Relaxed structures from a DFT study of gaseous MnBr(CO); name: bromo(carbonyl)manganese

They can include metastable forms and fragments. An ion may have rearranged or come apart. Learned potentials proposed many of the starting structures.

The neutral form of MnBr(CO) (1 Br, 1 C, 1 Mn and 1 O atoms, quintet), relaxed in ωB97X-D3(BJ):
4
pbc="F F F"
Mn -0.406 -0.5 -0.177
Br -1.843 -2.231 -0.797
C 0.773 0.938 0.334
O 1.475 1.792 0.64

The cation of MnBr(CO) (1 Br, 1 C, 1 Mn and 1 O atoms, charge +1, sextet), relaxed in ωB97X-D3(BJ):
4
pbc="F F F"
Mn -0.492 -0.622 -0.286
Br -1.8 -2.262 -1.083
C 0.821 1.033 0.493
O 1.471 1.851 0.876

The anion of MnBr(CO) (1 Br, 1 C, 1 Mn and 1 O atoms, charge -1, quartet), relaxed in ωB97X-D3(BJ):
4
pbc="F F F"
Mn 0.23 0.381 0.382
Br 1.195 1.954 1.961
C -0.476 -0.778 -0.781
O -0.949 -1.557 -1.562
